Relaxed structures: amorphous Fe86P14

A learned potential made each cell by melting and quenching, and DFT then relaxed it at 0 K.

A cell of the glass, with its volume free (Fe86P14), relaxed in r2SCAN:
100
Lattice="10.626 0 0 0 10.626 0 0 0 10.626" pbc="T T T"
Fe 3.226 1.59 0.146
Fe 8.071 7.844 0.173
Fe 7.397 1.313 0.286
Fe 4.382 8.412 0.459
Fe 3.228 4.173 0.74
Fe 1.058 3.041 0.837
P 0.63 9.124 0.838
Fe 10.26 6.95 0.942
Fe 5.298 2.45 1.085
Fe 9.146 10.083 1.076
P 1.455 5.558 1.293
P 8.198 5.798 1.287
Fe 6.017 6.706 1.347
Fe 6.589 9.412 1.332
Fe 9.529 1.914 1.417
Fe 4.316 0.086 1.832
Fe 7.419 3.527 1.774
Fe 3.531 6.446 2.036
Fe 1.378 0.363 2.182
Fe 10.052 4.58 2.194
Fe 2.368 8.696 2.21
Fe 3.132 2.187 2.522
Fe 7.199 1.226 2.669
P 4.597 8.519 2.673
Fe 4.975 4.288 2.759
Fe 7.926 7.677 2.78
Fe 10.252 8.625 2.81
P 0.461 2.598 3.03
Fe 2.11 4.262 3.111
P 8.218 9.874 3.142
Fe 1.276 6.598 3.336
Fe 7.33 5.299 3.431
Fe 9.904 0.639 3.663
Fe 5.511 6.836 3.822
Fe 8.887 2.993 3.887
Fe 5.025 1.332 3.966
Fe 9.572 6.315 4.02
Fe 6.104 9.445 4.042
Fe 3.297 10.251 3.953
P 3.613 5.585 4.201
Fe 6.464 3.201 4.382
Fe 1.108 9.21 4.447
Fe 1.664 1.438 4.505
Fe 3.388 7.84 4.726
Fe 3.714 3.299 4.814
Fe 0.297 4.338 4.883
Fe 7.672 0.721 5.025
Fe 9.201 8.9 5.078
Fe 7.441 7.143 5.244
Fe 8.275 4.708 5.646
Fe 5.56 5.221 5.573
Fe 0.905 6.978 5.621
P 0.112 0.257 5.788
P 3.487 1.303 5.928
Fe 4.722 10.015 5.972
Fe 2.456 5.142 6.108
P 7.108 9.359 6.136
Fe 9.917 2.335 6.286
P 7.737 2.622 6.285
Fe 2.304 9.97 6.38
Fe 5.655 1.702 6.453
Fe 5.383 7.794 6.534
Fe 9.451 6.529 6.61
Fe 1.657 2.52 6.738
Fe 0.108 8.863 6.919
Fe 2.8 7.446 7.13
Fe 8.912 0.061 7.299
Fe 3.932 3.423 7.258
Fe 0.365 4.627 7.389
Fe 7.157 6.166 7.502
Fe 6.286 3.88 7.557
Fe 8.319 8.327 7.828
Fe 4.803 5.93 7.924
Fe 6.08 10.203 7.945
Fe 8.685 4.199 8.047
Fe 0.712 0.511 8.086
Fe 3.26 0.709 8.353
Fe 0.572 6.94 8.393
Fe 7.82 1.853 8.459
P 1.788 9.037 8.501
Fe 2.608 5.323 8.602
Fe 4.082 8.818 8.58
Fe 5.371 1.809 8.907
Fe 10.369 2.613 8.95
Fe 2.172 2.956 9.117
Fe 9.061 6.328 9.228
Fe 6.158 7.876 9.318
Fe 10.153 9.006 9.443
Fe 4.652 3.972 9.567
Fe 7.653 9.898 9.606
P 9.361 0.696 9.675
P 6.836 3.292 9.938
Fe 0.56 4.936 9.892
Fe 6.783 5.526 9.885
Fe 4.329 6.214 10.238
Fe 5.183 10.49 10.177
Fe 0.845 0.832 10.421
Fe 2.071 7.316 10.374
Fe 9.043 4.048 10.53
Fe 2.616 9.874 10.507

A cell of the glass, with its volume free (Fe86P14), relaxed in r2SCAN:
100
Lattice="10.6128 0 0 0 10.6128 0 0 0 10.6128" pbc="T T T"
Fe 10.24 10.106 0.029
P 9.33 7.949 0.136
Fe 4.725 5.566 0.181
Fe 7.503 9.437 0.287
Fe 3.368 1.124 0.359
Fe 6.984 2.689 0.456
P 0.73 3.935 0.55
P 7.519 4.931 0.501
Fe 2.008 5.745 0.731
Fe 9.923 5.779 0.693
Fe 9.28 3.233 0.891
Fe 1.952 9.915 0.915
Fe 0.968 1.678 1.04
Fe 3.074 7.753 1.195
Fe 8.903 0.903 1.423
Fe 7.537 7.047 1.626
Fe 0.464 8.063 1.622
Fe 4.436 9.809 1.734
P 6.761 0.3 1.841
Fe 5.08 1.855 1.822
Fe 3.034 3.381 1.757
P 5.196 7.131 1.96
Fe 5.716 4.286 2.162
Fe 8.894 9.001 2.246
Fe 0.255 10.524 2.562
Fe 8.296 4.607 2.667
Fe 3.743 5.543 2.718
Fe 3.057 0.788 2.896
Fe 0.346 4.351 2.869
Fe 7.335 2.295 2.971
Fe 6.346 8.909 3.037
Fe 1.528 6.652 3.101
Fe 9.798 2.197 3.196
Fe 2.208 9.054 3.19
P 1.425 2.167 3.396
Fe 9.492 6.545 3.378
Fe 6.441 6.295 3.64
Fe 5.581 0.565 3.835
Fe 8.265 0.047 3.871
Fe 4.139 7.699 3.937
Fe 2.624 3.978 4.145
Fe 4.805 2.88 4.192
Fe 10.465 8.639 4.198
P 6.792 4.071 4.404
Fe 8.034 8.171 4.538
Fe 1.184 0.065 4.864
Fe 9.025 3.752 4.886
P 2.736 6.119 4.907
Fe 3.823 9.922 4.891
Fe 0.426 5.595 5.076
P 9.511 1.409 5.267
Fe 4.913 5.152 5.292
Fe 0.636 2.974 5.405
Fe 7.987 5.847 5.411
Fe 2.894 1.821 5.544
Fe 1.84 8.229 5.511
Fe 6.451 9.735 5.542
Fe 7.164 1.743 5.563
P 5.825 7.435 5.63
Fe 8.998 9.959 6.213
Fe 9.748 7.361 6.319
Fe 5.085 0.929 6.413
Fe 2.343 4.569 6.498
Fe 3.795 7.07 6.612
Fe 7.108 3.941 6.772
Fe 0.495 1.1 6.896
Fe 4.569 3.294 6.93
Fe 2.674 10.578 7.041
Fe 10.174 4.522 7.143
Fe 7.492 7.994 7.081
Fe 8.88 2.207 7.347
Fe 1.395 6.592 7.394
Fe 0.442 9.164 7.37
Fe 4.844 9.233 7.614
Fe 1.99 2.684 7.737
P 8.001 5.783 7.719
Fe 7.157 0.072 7.751
P 2.562 8.527 7.868
Fe 5.58 6.707 8.157
P 9.834 0.287 8.446
Fe 6.452 2.275 8.412
Fe 3.992 1.426 8.576
Fe 3.686 4.819 8.553
Fe 9.902 6.648 8.72
Fe 8.938 8.924 8.727
Fe 6.247 4.575 9.02
P 6.615 8.849 8.965
Fe 1.035 4.956 9.083
Fe 8.684 4 9.209
Fe 1.583 0.513 9.289
Fe 10.542 2.351 9.364
Fe 3.323 7.011 9.355
Fe 8.275 1.245 9.742
Fe 7.591 6.78 9.747
Fe 3.542 9.579 9.734
Fe 1.07 8.056 9.786
Fe 2.407 3.085 9.98
Fe 5.706 0.436 10.155
Fe 4.736 3.091 10.304
Fe 5.32 8.091 10.551

A cell of the glass, with its volume free (Fe86P14), relaxed in r2SCAN:
100
Lattice="10.6217 0 0 0 10.6217 0 0 0 10.6217" pbc="T T T"
Fe 7.361 7.943 0.04
Fe 0.926 1.275 0.114
Fe 4.666 8.055 0.322
P 3.167 1.808 0.397
Fe 2.087 7.904 0.372
Fe 5.939 5.859 0.522
Fe 0.088 3.305 1.033
P 3.822 4.856 1.306
Fe 10.217 7.453 1.288
Fe 5.662 10.039 1.261
Fe 9.592 0.505 1.37
Fe 1.297 9.91 1.42
Fe 5.064 2.886 1.455
Fe 7.491 3.971 1.466
Fe 7.252 1.096 1.947
P 9.755 5.141 1.858
Fe 1.6 5.568 1.928
Fe 7.937 6.458 2.058
Fe 7.969 9.217 2.098
Fe 2.452 3.188 2.301
Fe 3.674 6.744 2.421
Fe 5.942 7.698 2.356
Fe 3.564 9.158 2.406
Fe 3.064 0.885 2.496
Fe 8.978 2.602 2.717
P 1.456 7.938 2.695
Fe 5.738 5.025 2.824
Fe 0.608 1.309 2.895
Fe 10.171 9.454 3.089
P 5.221 0.889 3.182
Fe 0.3 3.871 3.403
Fe 6.651 2.717 3.505
P 8.777 7.683 3.828
Fe 8.256 4.813 3.879
Fe 10.604 6.282 3.879
Fe 8.474 0.575 3.999
Fe 6.382 9.78 4.025
Fe 4.191 2.72 4.125
Fe 1.815 10.001 4.098
P 4.699 8.233 4.182
Fe 2.2 4.909 4.444
Fe 6.78 6.844 4.596
P 10.09 2.223 4.746
Fe 4.439 6.032 4.708
Fe 2.535 7.585 4.666
Fe 1.904 2.213 4.797
Fe 6.055 4.19 5.12
Fe 0.131 8.336 5.112
Fe 4.01 10.471 5.124
Fe 10.541 0.117 5.347
Fe 6.164 1.279 5.5
Fe 8.293 9.142 5.499
Fe 8.046 2.784 5.651
Fe 10.24 4.369 5.707
P 3.902 4.199 5.978
Fe 0.95 6.4 6.291
Fe 7.943 5.151 6.356
Fe 4.555 8.192 6.453
Fe 1.93 0.575 6.636
Fe 8.595 0.57 6.738
Fe 4.056 1.987 6.661
Fe 9.265 7.142 6.744
Fe 2.116 8.787 6.728
Fe 1.74 3.747 6.795
Fe 5.544 5.809 6.826
P 6.996 7.597 6.829
Fe 6.244 9.862 6.842
Fe 10.617 2.086 7.03
Fe 3.171 6.309 7.122
Fe 6.12 3.45 7.456
Fe 10.34 9.258 7.454
Fe 3.944 10.483 7.82
Fe 10.079 5.235 8.036
Fe 8.596 3.197 8.076
Fe 6.923 1.231 8.253
Fe 3.789 4.004 8.269
Fe 8.05 9.125 8.383
P 1.756 5.082 8.603
Fe 7.565 6.05 8.573
Fe 1.089 7.392 8.646
Fe 2.257 1.814 8.674
Fe 5.601 7.586 8.693
Fe 3.379 8.367 8.841
Fe 9.802 0.732 8.942
P 5.411 5.3 9.011
Fe 1.52 9.994 9.019
Fe 0.194 3.232 9.224
Fe 4.624 1.885 9.269
P 9.42 7.223 9.323
Fe 5.693 9.915 9.426
Fe 6.678 3.618 9.8
Fe 3.378 6.099 9.966
Fe 8.822 4.867 10.232
Fe 10.073 9.258 10.304
Fe 0.521 5.702 10.425
Fe 8.678 2.27 10.498
Fe 2.289 3.784 10.466
Fe 7.895 10.383 10.458
P 6.404 1.461 10.556
Fe 3.38 10.235 10.567

A cell of the glass, with its volume free (Fe86P14), relaxed in r2SCAN:
100
Lattice="10.6202 0 0 0 10.6202 0 0 0 10.6202" pbc="T T T"
Fe 8.375 9.824 0.037
Fe 5.887 8.27 0.078
Fe 3.105 1.918 0.198
Fe 3.499 8.017 0.347
Fe 0.075 10.01 0.418
Fe 2.116 4.144 0.512
Fe 5.888 5.748 0.554
Fe 7.432 1.266 0.971
P 4.42 3.73 0.977
Fe 1.198 7.906 1.009
Fe 2.378 10.195 0.954
Fe 8.52 5.21 1.205
Fe 0.99 1.548 1.438
Fe 9.397 8.125 1.467
Fe 5.047 1.227 1.556
Fe 6.595 3.535 1.613
Fe 0.374 5.717 1.66
Fe 2.836 6.091 1.842
P 4.485 9.668 1.776
Fe 9.075 2.885 2.072
Fe 7.007 9.6 2.15
P 0.657 3.63 2.292
Fe 9.283 0.38 2.427
Fe 7.207 6.851 2.483
Fe 4.997 7.585 2.496
Fe 2.87 3.264 2.635
Fe 4.944 5.057 2.82
Fe 0.718 9.833 2.901
Fe 2.933 0.819 3.024
P 7.06 1.766 3.145
P 9.371 6.466 3.111
Fe 2.866 8.684 3.071
Fe 0.907 7.259 3.393
Fe 4.945 2.557 3.565
Fe 9.079 8.635 3.816
Fe 0.626 1.913 3.937
Fe 9.846 4.449 3.903
Fe 5.205 0.003 3.979
Fe 7.154 4.18 3.996
P 3.58 6.586 4.077
Fe 1.893 4.919 4.203
Fe 6.713 8.478 4.391
Fe 7.765 0.017 4.472
Fe 8.862 2.258 4.503
Fe 5.762 6.291 4.689
P 2.648 2.622 4.838
Fe 2.243 10.244 5.018
Fe 10.18 0.095 5.094
Fe 8.13 6.35 5.09
Fe 4.5 4.207 5.155
P 0.331 8.625 5.188
Fe 2.163 7.503 5.54
Fe 6.503 2.209 5.564
Fe 10.467 6.161 5.577
Fe 4.353 8.479 5.577
Fe 4.19 1.324 5.873
Fe 0.628 3.734 6.056
Fe 6.144 9.999 6.245
Fe 8.81 4.123 6.34
Fe 8.78 8.874 6.311
P 10.002 1.883 6.408
Fe 6.608 4.945 6.584
Fe 6.558 7.539 6.627
Fe 8.032 0.822 6.789
Fe 1.562 1.372 6.791
P 1.894 5.7 6.825
Fe 2.872 3.716 6.935
Fe 4.38 6.004 7.026
Fe 0.961 9.626 7.178
P 5.069 3.213 7.29
Fe 3.346 10.181 7.394
Fe 8.701 6.693 7.609
Fe 0.492 7.346 7.644
Fe 2.91 7.767 7.843
Fe 5.681 0.836 7.976
Fe 7.164 3.11 8.089
Fe 0.058 4.997 8.079
Fe 9.859 0.177 8.303
Fe 5.08 8.614 8.276
Fe 3.525 1.842 8.422
Fe 9.624 2.77 8.427
Fe 7.453 9.122 8.399
Fe 6.406 6.406 8.71
Fe 1.451 3.087 8.991
Fe 8.331 4.945 9.116
Fe 9.755 8.587 9.114
Fe 7.822 1.112 9.18
Fe 1.485 0.69 9.322
Fe 3.933 4.189 9.316
P 4.296 6.554 9.436
Fe 1.609 8.897 9.444
Fe 1.987 6.054 9.665
Fe 4.015 10.398 9.781
Fe 5.637 2.395 9.994
Fe 10.219 6.448 9.994
P 6.223 10.513 10.143
Fe 7.956 7.212 10.327
P 8.089 3.142 10.417
Fe 9.783 1.493 10.56
Fe 10.36 4.014 10.555
